Relaxed structures from a DFT study of an adlayer of EtCp on Ni/Si-terminated NiSi(111)

They can include metastable forms and reference structures, such as a clean host or a free molecule. Learned potentials proposed many of the starting structures, and made any amorphous part.

A slab (C21H27Ni42Si48), relaxed in rev-vdW-DF2 with the first 51 atoms held:
138
Lattice="12.2077 0 0 -3.6401 9.4845 0 0 0 27.5" pbc="T T F"
Si 10.925 0.632 6
Si 5.643 3.794 6
Si 0.36 6.955 6
Ni 10.224 2.833 6.214
Ni 4.942 5.995 6.214
Ni -0.341 9.156 6.214
Si 5.426 0.475 6.349
Si 0.144 3.637 6.349
Si 7.069 6.798 6.349
Si 1.746 1.488 6.425
Si 8.671 4.65 6.425
Si 3.389 7.811 6.425
Ni 3.874 2.291 6.56
Ni -1.409 5.453 6.56
Ni 5.516 8.614 6.56
Si 8.455 1.331 6.774
Si 3.172 4.492 6.774
Si -2.11 7.654 6.774
Ni 6.365 2.25 7.511
Ni 1.083 5.412 7.511
Ni 8.008 8.573 7.511
Ni -0.119 1.743 7.78
Ni 6.806 4.905 7.78
Ni 1.523 8.066 7.78
Si 9.998 2.662 8.517
Si 4.716 5.824 8.517
Si -0.567 8.985 8.517
Ni 2.372 1.702 8.731
Ni 9.297 4.863 8.731
Ni 4.015 8.025 8.731
Si 6.102 0.357 8.942
Si 4.499 2.505 8.866
Si 0.82 3.518 8.942
Si -0.783 5.667 8.866
Si 7.745 6.68 8.942
Si 6.142 8.828 8.866
Ni 8.229 1.16 9.077
Ni 2.947 4.321 9.077
Ni -2.336 7.483 9.077
Si 0.603 0.2 9.291
Si 7.528 3.361 9.291
Si 2.246 6.522 9.291
Ni 10.721 1.119 10.028
Ni 5.438 4.28 10.028
Ni 0.156 7.441 10.028
Ni 4.236 0.612 10.296
Ni -1.046 3.773 10.296
Ni 5.879 6.934 10.296
Si 2.147 1.531 11.033
Si 9.072 4.692 11.033
Si 3.789 7.854 11.033
Ni 6.716 0.586 11.265
Ni 1.434 3.748 11.266
Ni 8.359 6.909 11.265
Si 8.857 1.344 11.417
Si 5.19 2.385 11.45
Si 3.574 4.505 11.417
Si -1.708 7.667 11.417
Si 6.833 8.708 11.45
Si -0.093 5.547 11.45
Ni 0.417 0.014 11.577
Ni 7.342 3.175 11.577
Ni 2.06 6.337 11.577
Si -0.286 2.24 11.736
Si 6.639 5.401 11.736
Si 1.356 8.563 11.736
Ni 9.749 3.097 12.601
Ni 4.466 6.258 12.602
Ni -0.816 9.42 12.602
Ni 3.295 2.603 12.81
Ni -1.987 5.764 12.81
Ni 4.938 8.926 12.81
Si 6.549 0.262 13.66
Ni 5.856 2.503 13.66
Si 1.266 3.423 13.66
Ni 0.573 5.664 13.66
Si 8.191 6.585 13.66
Ni 7.498 8.826 13.66
Ni -0.526 1.929 13.88
Ni 6.399 5.091 13.881
Ni 1.117 8.252 13.881
Si 1.037 0.379 14.017
Si 9.591 1.07 14.04
Si 7.963 3.541 14.017
Si 4.309 4.232 14.04
Si 2.68 6.702 14.018
Si -0.974 7.393 14.04
Si 4.137 1.026 14.233
Si -1.145 4.187 14.233
Si 5.779 7.35 14.232
C 1.899 0.064 15.734
C 8.824 3.226 15.734
C 3.542 6.387 15.734
C 9.139 1.707 15.833
C 3.858 4.869 15.833
C -1.425 8.03 15.833
C 3.27 0.768 15.962
C 10.195 3.929 15.962
C 4.913 7.092 15.962
H 8.316 1.123 16.275
H 3.036 4.284 16.277
H -2.248 7.446 16.276
H 1.195 0.364 16.532
H 3.165 1.734 16.484
H 8.12 3.526 16.532
H 10.091 4.895 16.484
H 2.838 6.687 16.532
H 4.807 8.057 16.484
H 6.062 0.509 16.608
C 10.432 1.672 16.597
H 0.779 3.669 16.609
C 5.152 4.835 16.595
H 7.702 6.841 16.609
C -0.133 7.996 16.596
C 11.008 2.894 16.702
C 5.727 6.058 16.701
C 0.443 9.218 16.701
H 10.877 0.747 16.971
H 5.599 3.911 16.969
H 0.314 7.071 16.971
C 5.381 0.069 17.365
C 0.098 3.228 17.366
C 7.024 6.394 17.365
H 0.579 2.303 17.726
H 7.509 5.47 17.721
H 2.222 8.629 17.726
H 4.775 2.008 18.184
H -0.506 5.167 18.185
H 6.411 8.327 18.193
C 5.23 1.066 18.523
C -0.052 4.224 18.524
C 6.87 7.385 18.528
H 6.211 1.306 18.959
H 0.929 4.464 18.96
H 7.851 7.627 18.964
H 4.592 0.652 19.318
H -0.69 3.811 19.319
H 6.235 6.964 19.321

A slab (C21H27Ni42Si48), relaxed in rev-vdW-DF2 with the first 51 atoms held:
138
Lattice="12.2077 0 0 -3.6401 9.4845 0 0 0 27.5" pbc="T T F"
Si 10.925 0.632 6
Si 5.643 3.794 6
Si 0.36 6.955 6
Ni 10.224 2.833 6.214
Ni 4.942 5.995 6.214
Ni -0.341 9.156 6.214
Si 5.426 0.475 6.349
Si 0.144 3.637 6.349
Si 7.069 6.798 6.349
Si 1.746 1.488 6.425
Si 8.671 4.65 6.425
Si 3.389 7.811 6.425
Ni 3.874 2.291 6.56
Ni -1.409 5.453 6.56
Ni 5.516 8.614 6.56
Si 8.455 1.331 6.774
Si 3.172 4.492 6.774
Si -2.11 7.654 6.774
Ni 6.365 2.25 7.511
Ni 1.083 5.412 7.511
Ni 8.008 8.573 7.511
Ni -0.119 1.743 7.78
Ni 6.806 4.905 7.78
Ni 1.523 8.066 7.78
Si 9.998 2.662 8.517
Si 4.716 5.824 8.517
Si -0.567 8.985 8.517
Ni 2.372 1.702 8.731
Ni 9.297 4.863 8.731
Ni 4.015 8.025 8.731
Si 6.102 0.357 8.942
Si 4.499 2.505 8.866
Si 0.82 3.518 8.942
Si -0.783 5.667 8.866
Si 7.745 6.68 8.942
Si 6.142 8.828 8.866
Ni 8.229 1.16 9.077
Ni 2.947 4.321 9.077
Ni -2.336 7.483 9.077
Si 0.603 0.2 9.291
Si 7.528 3.361 9.291
Si 2.246 6.522 9.291
Ni 10.721 1.119 10.028
Ni 5.438 4.28 10.028
Ni 0.156 7.441 10.028
Ni 4.236 0.612 10.296
Ni -1.046 3.773 10.296
Ni 5.879 6.934 10.296
Si 2.147 1.531 11.033
Si 9.072 4.692 11.033
Si 3.789 7.854 11.033
Ni 6.716 0.586 11.265
Ni 1.434 3.748 11.265
Ni 8.359 6.909 11.266
Si 8.857 1.344 11.417
Si 5.19 2.385 11.45
Si 3.574 4.505 11.417
Si -0.093 5.547 11.45
Si -1.709 7.667 11.417
Si 6.833 8.708 11.45
Ni 0.417 0.014 11.577
Ni 7.342 3.175 11.577
Ni 2.06 6.337 11.577
Si -0.286 2.24 11.736
Si 6.639 5.401 11.737
Si 1.356 8.563 11.737
Ni 9.749 3.097 12.602
Ni 4.466 6.259 12.601
Ni -0.816 9.42 12.602
Ni 3.295 2.603 12.809
Ni -1.987 5.764 12.81
Ni 4.938 8.926 12.809
Si 6.549 0.262 13.659
Ni 5.856 2.503 13.66
Si 1.266 3.423 13.66
Ni 0.573 5.664 13.66
Si 8.191 6.585 13.66
Ni 7.498 8.826 13.661
Ni -0.526 1.929 13.881
Ni 6.399 5.091 13.882
Ni 1.117 8.253 13.882
Si 1.037 0.379 14.018
Si 9.591 1.07 14.04
Si 7.963 3.541 14.018
Si 4.309 4.232 14.04
Si 2.679 6.702 14.017
Si -0.974 7.393 14.039
Si 4.137 1.027 14.232
Si -1.145 4.188 14.232
Si 5.779 7.35 14.233
C 1.9 0.064 15.734
C 8.825 3.226 15.734
C 3.541 6.387 15.733
C 9.139 1.707 15.833
C 3.857 4.869 15.833
C -1.423 8.03 15.833
C 3.271 0.769 15.961
C 10.196 3.929 15.962
C 4.911 7.092 15.962
H 8.317 1.123 16.276
H 3.035 4.284 16.276
H -2.245 7.445 16.278
H 1.196 0.363 16.533
H 3.166 1.734 16.484
H 8.121 3.525 16.532
H 10.091 4.894 16.485
H 2.836 6.686 16.531
H 4.805 8.058 16.483
H 6.062 0.517 16.603
C 10.433 1.672 16.595
H 0.779 3.671 16.606
C 5.15 4.836 16.596
H 7.699 6.844 16.614
C -0.129 7.997 16.593
C 11.01 2.894 16.7
C 5.725 6.059 16.701
C 0.446 9.22 16.699
H 10.879 0.746 16.969
H 5.597 3.911 16.97
H 0.319 7.072 16.966
C 5.385 0.072 17.361
C 0.1 3.228 17.363
C 7.02 6.396 17.368
H 0.583 2.303 17.72
H 7.506 5.472 17.724
H 2.229 8.632 17.717
H 4.775 2.007 18.186
H -0.506 5.164 18.188
H 6.404 8.327 18.197
C 5.234 1.064 18.522
C -0.049 4.221 18.524
C 6.863 7.385 18.531
H 6.215 1.306 18.956
H 0.932 4.46 18.96
H 7.842 7.628 18.97
H 4.599 0.646 19.317
H -0.686 3.804 19.318
H 6.226 6.964 19.322

A slab (C21H27Ni42Si48), relaxed in rev-vdW-DF2 with the first 51 atoms held:
138
Lattice="12.2077 0 0 -3.6401 9.4845 0 0 0 27.5" pbc="T T F"
Si 10.925 0.632 6
Si 5.643 3.794 6
Si 0.36 6.955 6
Ni 10.224 2.833 6.214
Ni 4.942 5.995 6.214
Ni -0.341 9.156 6.214
Si 5.426 0.475 6.349
Si 0.144 3.637 6.349
Si 7.069 6.798 6.349
Si 1.746 1.488 6.425
Si 8.671 4.65 6.425
Si 3.389 7.811 6.425
Ni 3.874 2.291 6.56
Ni -1.409 5.453 6.56
Ni 5.516 8.614 6.56
Si 8.455 1.331 6.774
Si 3.172 4.492 6.774
Si -2.11 7.654 6.774
Ni 6.365 2.25 7.511
Ni 1.083 5.412 7.511
Ni 8.008 8.573 7.511
Ni -0.119 1.743 7.78
Ni 6.806 4.905 7.78
Ni 1.523 8.066 7.78
Si 9.998 2.662 8.517
Si 4.716 5.824 8.517
Si -0.567 8.985 8.517
Ni 2.372 1.702 8.731
Ni 9.297 4.863 8.731
Ni 4.015 8.025 8.731
Si 6.102 0.357 8.942
Si 4.499 2.505 8.866
Si 0.82 3.518 8.942
Si -0.783 5.667 8.866
Si 7.745 6.68 8.942
Si 6.142 8.828 8.866
Ni 8.229 1.16 9.077
Ni 2.947 4.321 9.077
Ni -2.336 7.483 9.077
Si 0.603 0.2 9.291
Si 7.528 3.361 9.291
Si 2.246 6.522 9.291
Ni 10.721 1.119 10.028
Ni 5.438 4.28 10.028
Ni 0.156 7.441 10.028
Ni 4.236 0.612 10.296
Ni -1.046 3.773 10.296
Ni 5.879 6.934 10.296
Si 2.147 1.531 11.033
Si 9.072 4.692 11.033
Si 3.789 7.854 11.033
Ni 6.717 0.585 11.266
Ni 1.435 3.746 11.266
Ni 8.36 6.908 11.266
Si 8.857 1.333 11.427
Si 3.575 4.494 11.427
Si -1.708 7.656 11.427
Si 5.187 2.383 11.458
Si -0.095 5.545 11.458
Si 6.83 8.706 11.458
Ni 0.416 0.009 11.577
Ni 7.341 3.171 11.576
Ni 2.058 6.332 11.576
Si -0.283 2.238 11.725
Si 6.642 5.399 11.725
Si 1.36 8.561 11.724
Ni 9.749 3.09 12.588
Ni 4.466 6.252 12.589
Ni -0.816 9.413 12.588
Ni 3.295 2.596 12.825
Ni -1.988 5.758 12.826
Ni 4.938 8.919 12.826
Si 6.543 0.247 13.663
Ni 5.849 2.494 13.666
Si 1.261 3.408 13.663
Ni 0.566 5.655 13.666
Si 8.186 6.57 13.663
Ni 7.491 8.817 13.666
Ni -0.538 1.915 13.858
Ni 6.388 5.077 13.858
Ni 1.105 8.237 13.857
Si 1.038 0.386 13.991
Si 7.963 3.548 13.991
Si 2.68 6.708 13.992
Si 9.59 1.058 14.078
Si 4.308 4.219 14.078
Si -0.974 7.381 14.078
Si 4.146 0.993 14.234
Si -1.137 4.156 14.235
Si 5.788 7.317 14.235
C 1.877 0.073 15.709
C 8.802 3.235 15.709
C 3.519 6.395 15.709
C 9.061 1.716 15.859
C 3.779 4.876 15.859
C -1.504 8.038 15.859
C 3.268 0.735 15.951
C 10.193 3.897 15.951
C 4.909 7.057 15.951
H 8.182 1.167 16.233
H 2.901 4.326 16.234
H -2.383 7.489 16.233
H 1.178 0.419 16.491
H 3.171 1.709 16.455
H 8.103 3.581 16.491
H 10.097 4.871 16.456
H 2.819 6.74 16.491
H 4.813 8.031 16.457
C 10.287 1.653 16.736
H 5.496 2.738 16.692
C 5.006 4.813 16.735
H 0.212 5.902 16.696
C -0.279 7.975 16.737
H 7.139 9.065 16.686
C 10.911 2.853 16.759
C 5.629 6.013 16.759
C 0.345 9.175 16.76
H -0.349 3.046 17.272
H 6.577 6.206 17.271
H 1.293 9.369 17.272
C 10.709 0.399 17.431
C 5.428 3.561 17.434
C 0.142 6.724 17.437
H 11.721 0.529 17.852
H 6.44 3.692 17.852
H 1.153 6.856 17.858
H 3.433 3.053 18.196
H -1.855 6.216 18.195
H 5.072 9.377 18.19
C 4.464 3.164 18.563
C -0.824 6.327 18.564
C 6.104 9.482 18.557
H 4.761 2.207 19.016
H -0.528 5.369 19.018
H 6.398 8.52 19.004
H 9.738 0.759 19.351
H 4.456 3.932 19.35
H -0.834 7.094 19.352

A slab (C21H27Ni42Si48), relaxed in rev-vdW-DF2 with the first 51 atoms held:
138
Lattice="12.2077 0 0 -3.6401 9.4845 0 0 0 27.5" pbc="T T F"
Si 10.925 0.632 6
Si 5.643 3.794 6
Si 0.36 6.955 6
Ni 10.224 2.833 6.214
Ni 4.942 5.995 6.214
Ni -0.341 9.156 6.214
Si 5.426 0.475 6.349
Si 0.144 3.637 6.349
Si 7.069 6.798 6.349
Si 1.746 1.488 6.425
Si 8.671 4.65 6.425
Si 3.389 7.811 6.425
Ni 3.874 2.291 6.56
Ni -1.409 5.453 6.56
Ni 5.516 8.614 6.56
Si 8.455 1.331 6.774
Si 3.172 4.492 6.774
Si -2.11 7.654 6.774
Ni 6.365 2.25 7.511
Ni 1.083 5.412 7.511
Ni 8.008 8.573 7.511
Ni -0.119 1.743 7.78
Ni 6.806 4.905 7.78
Ni 1.523 8.066 7.78
Si 9.998 2.662 8.517
Si 4.716 5.824 8.517
Si -0.567 8.985 8.517
Ni 2.372 1.702 8.731
Ni 9.297 4.863 8.731
Ni 4.015 8.025 8.731
Si 6.102 0.357 8.942
Si 4.499 2.505 8.866
Si 0.82 3.518 8.942
Si -0.783 5.667 8.866
Si 7.745 6.68 8.942
Si 6.142 8.828 8.866
Ni 8.229 1.16 9.077
Ni 2.947 4.321 9.077
Ni -2.336 7.483 9.077
Si 0.603 0.2 9.291
Si 7.528 3.361 9.291
Si 2.246 6.522 9.291
Ni 10.721 1.119 10.028
Ni 5.438 4.28 10.028
Ni 0.156 7.441 10.028
Ni 4.236 0.612 10.296
Ni -1.046 3.773 10.296
Ni 5.879 6.934 10.296
Si 2.147 1.531 11.033
Si 9.072 4.692 11.033
Si 3.789 7.854 11.033
Ni 6.721 0.582 11.273
Ni 1.435 3.747 11.262
Ni 8.361 6.907 11.26
Si 8.86 1.316 11.445
Si 3.578 4.494 11.431
Si -1.708 7.659 11.428
Si 5.191 2.381 11.454
Si -0.096 5.545 11.451
Si 6.825 8.7 11.479
Ni 0.41 0.008 11.582
Ni 7.343 3.169 11.578
Ni 2.061 6.329 11.574
Si -0.282 2.237 11.72
Si 6.645 5.4 11.713
Si 1.36 8.561 11.719
Ni 9.749 3.086 12.583
Ni 4.48 6.256 12.579
Ni -0.817 9.415 12.589
Ni 3.296 2.586 12.814
Ni -1.987 5.758 12.822
Ni 4.943 8.902 12.87
Ni 0.572 5.649 13.649
Si 6.545 0.245 13.672
Ni 5.854 2.487 13.662
Si 1.253 3.386 13.653
Si 8.181 6.561 13.651
Ni 7.48 8.801 13.696
Ni -0.543 1.899 13.848
Ni 6.384 5.062 13.84
Ni 1.104 8.248 13.851
Si 1.028 0.367 13.996
Si 7.967 3.549 13.983
Si 2.693 6.74 13.951
Si 9.594 1.05 14.124
Si 4.315 4.209 14.053
Si -0.96 7.377 14.073
Si 4.143 0.999 14.246
Si -1.129 4.147 14.221
Si 5.786 7.271 14.3
C 1.88 0.067 15.71
C 8.798 3.269 15.703
C 3.468 6.37 15.674
C 3.689 4.84 15.794
C 9.057 1.754 15.891
C 10.192 3.932 15.934
C -1.468 8.037 15.853
C 3.257 0.751 15.964
C 4.853 6.993 16.024
H 2.772 4.302 16.087
H -2.326 7.47 16.235
H 8.171 1.214 16.266
H 10.108 4.927 16.4
H 2.738 6.698 16.432
H 1.168 0.39 16.493
H 3.147 1.733 16.455
H 8.092 3.622 16.479
H 4.743 7.982 16.506
H 0.536 6.028 16.669
H 7.817 7.39 16.694
C 10.256 1.729 16.804
C 10.888 2.922 16.796
C 4.807 4.758 16.781
C -0.261 7.997 16.757
C 0.334 9.21 16.801
H 8.287 5.695 16.861
C 5.437 5.94 16.948
H 6.921 9.119 16.986
H -0.391 3.135 17.333
H 5.083 3.835 17.298
C 7.871 6.553 17.405
C 0.149 6.731 17.44
H 1.25 9.442 17.351
C 10.611 0.535 17.622
H -0.762 6.24 17.832
H 11.649 0.617 17.984
C 6.495 6.206 17.972
H 8.573 6.832 18.207
H 2.083 7.389 18.237
H 8.624 0.211 18.495
H 6.58 5.323 18.627
C 1.157 6.898 18.575
H 6.15 7.036 18.613
C 9.662 0.379 18.822
H 1.438 5.922 18.997
H 9.675 1.288 19.441
H 0.736 7.513 19.385
H 6.318 9.015 19.456

A slab (C28H36Ni42Si48), relaxed in rev-vdW-DF2 with the first 51 atoms held:
154
Lattice="12.2077 0 0 -3.6401 9.4845 0 0 0 27.5" pbc="T T F"
Si 10.925 0.632 6
Si 5.643 3.794 6
Si 0.36 6.955 6
Ni 10.224 2.833 6.214
Ni 4.942 5.995 6.214
Ni -0.341 9.156 6.214
Si 5.426 0.475 6.349
Si 0.144 3.637 6.349
Si 7.069 6.798 6.349
Si 1.746 1.488 6.425
Si 8.671 4.65 6.425
Si 3.389 7.811 6.425
Ni 3.874 2.291 6.56
Ni -1.409 5.453 6.56
Ni 5.516 8.614 6.56
Si 8.455 1.331 6.774
Si 3.172 4.492 6.774
Si -2.11 7.654 6.774
Ni 6.365 2.25 7.511
Ni 1.083 5.412 7.511
Ni 8.008 8.573 7.511
Ni -0.119 1.743 7.78
Ni 6.806 4.905 7.78
Ni 1.523 8.066 7.78
Si 9.998 2.662 8.517
Si 4.716 5.824 8.517
Si -0.567 8.985 8.517
Ni 2.372 1.702 8.731
Ni 9.297 4.863 8.731
Ni 4.015 8.025 8.731
Si 6.102 0.357 8.942
Si 4.499 2.505 8.866
Si 0.82 3.518 8.942
Si -0.783 5.667 8.866
Si 7.745 6.68 8.942
Si 6.142 8.828 8.866
Ni 8.229 1.16 9.077
Ni 2.947 4.321 9.077
Ni -2.336 7.483 9.077
Si 0.603 0.2 9.291
Si 7.528 3.361 9.291
Si 2.246 6.522 9.291
Ni 10.721 1.119 10.028
Ni 5.438 4.28 10.028
Ni 0.156 7.441 10.028
Ni 4.236 0.612 10.296
Ni -1.046 3.773 10.296
Ni 5.879 6.934 10.296
Si 2.147 1.531 11.033
Si 9.072 4.692 11.033
Si 3.789 7.854 11.033
Ni 6.709 0.579 11.265
Ni 1.444 3.746 11.263
Ni 8.345 6.91 11.256
Si 8.845 1.332 11.424
Si 3.596 4.525 11.435
Si -0.108 5.553 11.423
Si -1.72 7.67 11.405
Si 5.181 2.385 11.457
Ni 2.048 6.314 11.544
Si 6.817 8.713 11.458
Ni 0.414 0.018 11.561
Ni 7.33 3.182 11.582
Si -0.288 2.233 11.718
Si 6.614 5.404 11.745
Si 1.365 8.541 11.787
Ni 9.733 3.086 12.589
Ni -0.804 9.414 12.586
Ni 4.441 6.273 12.694
Ni 3.291 2.645 12.825
Ni -2.014 5.761 12.783
Ni 4.953 8.953 12.86
Ni 0.484 5.63 13.619
Si 8.164 6.571 13.638
Ni 7.522 8.85 13.635
Si 6.561 0.301 13.672
Ni 5.824 2.527 13.659
Si 1.259 3.414 13.655
Ni -0.523 1.936 13.86
Ni 6.344 5.081 13.883
Si 2.542 6.503 13.877
Si 1.046 0.391 14.006
Si 7.918 3.522 13.991
Si -1.004 7.409 13.993
Ni 1.141 8.238 13.966
Si 9.618 1.086 14.132
Si 4.143 1.036 14.196
Si -1.196 4.163 14.207
Si 4.246 4.212 14.245
Si 5.826 7.337 14.28
C 1.918 0.052 15.706
C 8.777 3.271 15.714
C -1.47 8.011 15.798
C 3.318 0.7 15.896
C 9.162 1.782 15.941
C 10.105 4.053 15.912
H 5.971 8.708 16.133
C 3.941 4.353 16.178
H -2.309 7.447 16.236
C 5.64 7.653 16.196
H 9.935 5.07 16.303
H 4.065 5.457 16.265
H 8.329 1.2 16.369
H 0.143 5.794 16.43
H 1.246 0.392 16.513
H 3.267 1.621 16.483
H 8.067 3.593 16.499
C -0.153 7.894 16.521
C 0.489 9.092 16.524
H 1.693 4.281 16.564
H 3.454 8.124 16.613
C 10.388 1.889 16.835
C 10.873 3.148 16.814
H 6.063 3.754 16.75
H 7.628 6.704 16.802
C 2.687 3.975 16.887
C 4.358 7.616 16.949
C 5.005 3.692 16.988
H 1.476 9.271 16.957
C 0.322 6.623 17.14
C 6.581 6.881 17.051
H 7.517 9.377 17.099
H -0.435 3.465 17.346
H 1.412 6.665 17.29
C 10.958 0.801 17.69
C 2.991 3.247 18.004
H -0.272 1.137 18.072
C 4.439 3.071 18.056
C 4.545 6.942 18.129
C 5.921 6.471 18.167
H -1.473 6.235 18.341
H 9.052 0.134 18.536
C -0.383 6.327 18.472
H 1.013 2.884 18.727
H 4.97 2.511 18.828
C 10.044 0.462 18.876
H -0.017 5.383 18.907
H 2.784 5.998 18.882
H 2.319 8.494 18.93
H 2.154 1.565 19.014
C 2.052 2.668 19.019
H 6.338 5.879 18.983
C 3.551 6.711 19.231
H -0.198 7.132 19.198
H 9.912 1.347 19.518
H 6.832 9.134 19.482
C 2.874 7.991 19.736
H 4.061 6.209 20.069
H 3.617 8.703 20.124
C 2.298 3.18 20.445
H 2.137 4.267 20.505
H 2.16 7.766 20.543
H 3.329 2.978 20.769
H 1.618 2.694 21.159

A slab (C28H36Ni42Si48), relaxed in rev-vdW-DF2 with the first 51 atoms held:
154
Lattice="12.2077 0 0 -3.6401 9.4845 0 0 0 27.5" pbc="T T F"
Si 10.925 0.632 6
Si 5.643 3.794 6
Si 0.36 6.955 6
Ni 10.224 2.833 6.214
Ni 4.942 5.995 6.214
Ni -0.341 9.156 6.214
Si 5.426 0.475 6.349
Si 0.144 3.637 6.349
Si 7.069 6.798 6.349
Si 1.746 1.488 6.425
Si 8.671 4.65 6.425
Si 3.389 7.811 6.425
Ni 3.874 2.291 6.56
Ni -1.409 5.453 6.56
Ni 5.516 8.614 6.56
Si 8.455 1.331 6.774
Si 3.172 4.492 6.774
Si -2.11 7.654 6.774
Ni 6.365 2.25 7.511
Ni 1.083 5.412 7.511
Ni 8.008 8.573 7.511
Ni -0.119 1.743 7.78
Ni 6.806 4.905 7.78
Ni 1.523 8.066 7.78
Si 9.998 2.662 8.517
Si 4.716 5.824 8.517
Si -0.567 8.985 8.517
Ni 2.372 1.702 8.731
Ni 9.297 4.863 8.731
Ni 4.015 8.025 8.731
Si 6.102 0.357 8.942
Si 4.499 2.505 8.866
Si 0.82 3.518 8.942
Si -0.783 5.667 8.866
Si 7.745 6.68 8.942
Si 6.142 8.828 8.866
Ni 8.229 1.16 9.077
Ni 2.947 4.321 9.077
Ni -2.336 7.483 9.077
Si 0.603 0.2 9.291
Si 7.528 3.361 9.291
Si 2.246 6.522 9.291
Ni 10.721 1.119 10.028
Ni 5.438 4.28 10.028
Ni 0.156 7.441 10.028
Ni 4.236 0.612 10.296
Ni -1.046 3.773 10.296
Ni 5.879 6.934 10.296
Si 2.147 1.531 11.033
Si 9.072 4.692 11.033
Si 3.789 7.854 11.033
Ni 6.709 0.579 11.265
Ni 1.444 3.746 11.263
Ni 8.345 6.91 11.256
Si 8.845 1.332 11.424
Si 3.596 4.525 11.435
Si -0.108 5.553 11.423
Si -1.72 7.671 11.405
Si 5.181 2.386 11.456
Ni 2.048 6.314 11.544
Si 6.817 8.713 11.458
Ni 0.414 0.018 11.561
Ni 7.33 3.182 11.582
Si -0.288 2.233 11.718
Si 6.614 5.404 11.745
Si 1.365 8.541 11.788
Ni 9.732 3.086 12.588
Ni -0.804 9.414 12.586
Ni 4.441 6.273 12.694
Ni 3.291 2.646 12.824
Ni -2.014 5.761 12.783
Ni 4.953 8.954 12.86
Ni 0.484 5.629 13.619
Si 8.163 6.571 13.637
Ni 7.522 8.85 13.635
Si 6.56 0.301 13.672
Ni 5.824 2.526 13.659
Si 1.259 3.413 13.655
Ni -0.523 1.935 13.859
Ni 6.343 5.08 13.883
Si 2.542 6.504 13.876
Si 1.046 0.391 14.007
Si 7.917 3.522 13.99
Si -1.004 7.409 13.992
Ni 1.141 8.239 13.968
Si 9.618 1.086 14.132
Si 4.142 1.037 14.196
Si -1.197 4.163 14.207
Si 4.246 4.21 14.245
Si 5.826 7.337 14.28
C 1.919 0.052 15.707
C 8.775 3.272 15.713
C -1.47 8.01 15.797
C 3.319 0.701 15.896
C 9.161 1.783 15.941
C 10.103 4.053 15.912
H 5.974 8.708 16.133
C 3.939 4.351 16.178
H -2.307 7.447 16.238
C 5.642 7.653 16.196
H 9.934 5.07 16.302
H 4.065 5.455 16.265
H 8.327 1.2 16.368
H 0.144 5.793 16.427
H 1.246 0.392 16.514
H 3.268 1.62 16.485
H 8.065 3.594 16.498
C -0.15 7.894 16.518
C 0.491 9.092 16.52
H 1.691 4.285 16.561
H 3.457 8.125 16.616
C 10.385 1.89 16.837
C 10.871 3.149 16.815
H 6.059 3.748 16.755
H 7.63 6.701 16.798
C 2.683 3.977 16.886
C 5 3.689 16.991
C 6.584 6.879 17.049
C 4.361 7.616 16.951
H 1.478 9.27 16.953
C 0.326 6.623 17.136
H 7.515 9.378 17.103
H -0.438 3.466 17.347
H 1.417 6.665 17.281
C 10.954 0.803 17.693
C 2.984 3.25 18.005
H -0.277 1.139 18.077
C 4.431 3.072 18.06
C 4.549 6.939 18.129
C 5.924 6.468 18.165
H -1.463 6.235 18.345
H 9.046 0.134 18.535
C -0.373 6.328 18.471
H 1.004 2.896 18.727
H 4.96 2.513 18.834
C 10.037 0.463 18.878
H -0.004 5.386 18.906
H 2.786 5.997 18.88
H 2.329 8.495 18.936
H 2.14 1.574 19.018
C 2.042 2.677 19.02
H 6.341 5.873 18.98
C 3.555 6.707 19.231
H -0.186 7.135 19.195
H 9.903 1.348 19.519
H 6.825 9.136 19.484
C 2.881 7.987 19.74
H 4.065 6.2 20.067
H 3.626 8.695 20.132
C 2.288 3.191 20.445
H 2.13 4.278 20.503
H 2.165 7.76 20.545
H 3.318 2.987 20.771
H 1.605 2.709 21.159
